Relaxed surfaces of MoTi5Ga2H2 (P4/mmm)

Miller indices refer to the conventional cell with roughly a = 5.8 Å, c = 3.9 Å. A slab's termination, or an adsorbate's site, needn't be the most stable one. Unless it was free, the lattice is the bulk crystal's, which may come from another functional.

A (110) slab (6 Ga, 6 H, 3 Mo and 15 Ti atoms, net moment 2.6 μB), relaxed in r2SCAN with the first 10 atoms held:
30
Lattice="3.7683 0 0 0 8.3122 0 0 0 25.1051" pbc="T T F"
Ti 1.884 0 11.536
Ga 0 2.078 11.521
Ti 1.884 4.156 11.506
Ga 0 6.234 11.521
Mo 0 0 13.599
H 1.884 0 13.599
Ti 1.884 2.063 13.599
Ti 0 4.156 13.599
H 1.884 4.156 13.599
Ti 1.884 6.249 13.599
Ti 1.884 0 7.284
Ti 1.884 4.156 7.307
Ga 0 2.079 7.46
Ga 0 6.234 7.46
Ti 0 0 9.349
H 1.884 4.156 9.431
H 1.884 0 9.473
Ti 1.884 2.113 9.467
Mo 0 4.156 9.466
Ti 1.884 6.199 9.467
Ga 0 2.066 15.647
Ti 1.884 4.156 15.619
Ga 0 6.247 15.647
Ti 1.884 0 15.695
Ti 0 0 17.641
Ti 1.884 2.22 17.648
Mo 0 4.156 17.571
Ti 1.884 6.092 17.648
H 1.884 0 17.724
H 1.884 4.156 18.483

A (201) slab (10 Ga, 10 H, 5 Mo and 25 Ti atoms, net moment 11.7 μB), relaxed in r2SCAN with the first 20 atoms held:
50
Lattice="5.8776 0 0 0 9.5575 0 0 0 25.1365" pbc="T T F"
H 2.939 2.65 10.834
H 0 7.429 10.834
Ti 1.459 1.74 12.001
Ti 4.419 1.74 12.001
Ga 0 4.136 11.993
Ti 2.939 4.136 11.993
Ti 1.459 6.531 11.985
Ti 4.419 6.531 11.985
Mo 0 8.914 11.993
Ga 2.939 8.914 11.993
H 0 0.843 13.152
H 2.939 5.621 13.152
Mo 0 2.328 14.31
Ga 2.939 2.328 14.31
Ti 1.459 4.711 14.319
Ti 4.419 4.711 14.319
Ga 0 7.107 14.31
Ti 2.939 7.107 14.31
Ti 1.459 9.503 14.302
Ti 4.419 9.503 14.302
Ga 2.939 2.895 7.29
Ti 2.939 7.621 7.323
Ga 0 7.657 7.297
Ti 1.375 0.598 7.391
Ti 4.503 0.598 7.391
Ti 1.508 5.31 7.409
Ti 4.37 5.31 7.409
Mo 0 2.791 7.563
H 0 4.47 8.528
H 2.939 9.168 8.511
Ti 2.939 1.179 9.616
Ti 1.476 8.322 9.646
Ti 4.402 8.322 9.646
Ga 0 1.126 9.725
Ti 1.443 3.556 9.664
Ti 4.434 3.556 9.664
Mo 0 5.923 9.689
Ga 2.939 5.94 9.674
H 0 3.803 15.463
H 2.939 8.612 15.476
Mo 0 5.37 16.504
Ti 2.939 0.61 16.619
Ti 1.512 2.937 16.583
Ti 4.366 2.937 16.583
Ti 1.396 7.65 16.58
Ti 4.482 7.65 16.58
Ga 0 0.582 16.669
Ga 2.939 5.367 16.662
H 2.939 2.217 17.674
H 0 6.823 17.687

A (001) slab (6 Ga, 6 H, 3 Mo and 15 Ti atoms, net moment 2.5 μB), relaxed in r2SCAN with the first 10 atoms held:
30
Lattice="5.8776 0 0 0 5.8776 0 0 0 24.1207" pbc="T T F"
Mo 0 0 11.118
Ga 2.939 0 11.118
Ga 0 2.939 11.118
Ti 2.939 2.939 11.118
H 0 0 13.002
Ti 1.459 1.459 13.002
Ti 4.419 1.459 13.002
H 2.939 2.939 13.002
Ti 1.459 4.419 13.002
Ti 4.419 4.419 13.002
Ti 2.939 2.939 7.316
Mo 0 0 7.43
Ga 2.939 0 7.401
Ga 0 2.939 7.401
H 0 0 9.234
Ti 1.462 1.462 9.222
Ti 4.416 1.462 9.222
H 2.939 2.939 9.203
Ti 1.462 4.416 9.222
Ti 4.416 4.416 9.222
Mo 0 0 14.926
Ga 2.939 0 14.881
Ga 0 2.939 14.881
Ti 2.939 2.939 14.918
Ti 1.461 1.461 16.671
Ti 4.417 1.461 16.671
Ti 1.461 4.417 16.671
Ti 4.417 4.417 16.671
H 0 0 16.891
H 2.939 2.939 16.856

A (101) slab (8 Ga, 8 H, 4 Mo and 20 Ti atoms, net moment 4 μB), relaxed in r2SCAN with the first 15 atoms held:
40
Lattice="5.8776 0 0 0 6.9819 0 0 0 26.6018" pbc="T T F"
Ti 1.459 1.823 11.31
Ti 4.419 1.823 11.31
H 2.939 0.577 12.108
Mo 0 4.068 12.108
Ga 2.939 4.068 12.108
Ti 1.459 6.313 12.907
Ti 4.419 6.313 12.907
Ga 0 1.594 13.695
Ti 2.939 1.594 13.695
H 0 5.085 13.695
Ti 1.459 3.856 14.482
Ti 4.419 3.856 14.482
H 2.939 2.611 15.281
Mo 0 6.102 15.281
Ga 2.939 6.102 15.281
H 0 0.888 7.367
Ti 2.939 4.195 7.435
Ga 0 4.486 7.493
Ti 1.446 6.738 8.14
Ti 4.432 6.738 8.14
Ga 2.939 1.926 8.939
Mo 0 1.959 8.908
H 2.939 5.494 8.879
Ti 1.5 4.25 9.743
Ti 4.378 4.25 9.743
H 0 3.027 10.501
Ga 0 6.522 10.497
Ti 2.939 6.514 10.511
Ti 1.437 1.369 16.112
Ti 4.441 1.369 16.112
Ga 0 3.67 16.825
H 0 0.089 16.883
Ti 2.939 3.671 16.85
Ti 1.474 5.875 17.647
Ti 4.404 5.875 17.647
Mo 0 1.322 18.412
Ga 2.939 1.149 18.488
H 2.939 4.707 18.491
Ti 1.416 3.299 19.081
Ti 4.461 3.299 19.081

A (301) slab (12 Ga, 12 H, 6 Mo and 30 Ti atoms, net moment 13.7 μB), relaxed in r2SCAN with the first 25 atoms held:
60
Lattice="5.8776 0 0 0 12.7415 0 0 0 25.5551" pbc="T T F"
Mo 0 0.632 10.827
Ga 2.939 0.632 10.827
H 2.939 7.003 10.827
Ti 1.459 11.029 11.252
Ti 4.419 11.029 11.252
H 0 2.304 11.696
Ga 0 8.675 11.696
Ti 2.939 8.675 11.696
Ti 1.459 6.32 12.14
Ti 4.419 6.32 12.14
Mo 0 3.975 12.565
Ga 2.939 3.975 12.565
H 2.939 10.346 12.565
Ti 1.459 1.631 12.99
Ti 4.419 1.631 12.99
H 0 5.647 13.434
Ga 0 12.018 13.434
Ti 2.939 12.018 13.434
Ti 1.459 9.664 13.878
Ti 4.419 9.664 13.878
H 2.939 0.948 14.303
Mo 0 7.319 14.303
Ga 2.939 7.319 14.303
Ti 1.459 4.974 14.728
Ti 4.419 4.974 14.728
H 2.939 0.146 7.446
Ti 2.939 1.905 8.237
Ga 0 1.889 8.296
H 0 8.364 8.336
Ti 1.503 12.409 8.67
Ti 4.375 12.409 8.67
Ga 2.939 9.998 9.082
H 2.939 3.574 9.193
Mo 0 10.032 9.206
Ti 1.411 7.765 9.565
Ti 4.466 7.765 9.565
Ga 0 5.32 9.91
H 0 11.745 9.933
Ti 2.939 5.307 9.99
Ti 1.482 2.957 10.372
Ti 4.395 2.957 10.372
Ga 0 2.627 15.127
Ti 2.939 2.617 15.208
H 0 8.981 15.162
Ti 1.451 0.272 15.625
Ti 4.427 0.272 15.625
Ga 2.939 10.674 15.947
H 2.939 4.346 15.999
Mo 0 10.648 16.027
Ti 1.49 8.349 16.502
Ti 4.387 8.349 16.502
Ga 0 6.018 16.945
Ti 2.939 6.044 16.907
H 0 12.296 16.895
Ti 1.375 3.547 17.322
Ti 4.502 3.547 17.322
Mo 0 1.353 17.586
Ga 2.939 1.315 17.826
Ti 1.57 11.651 18.041
Ti 4.307 11.651 18.041
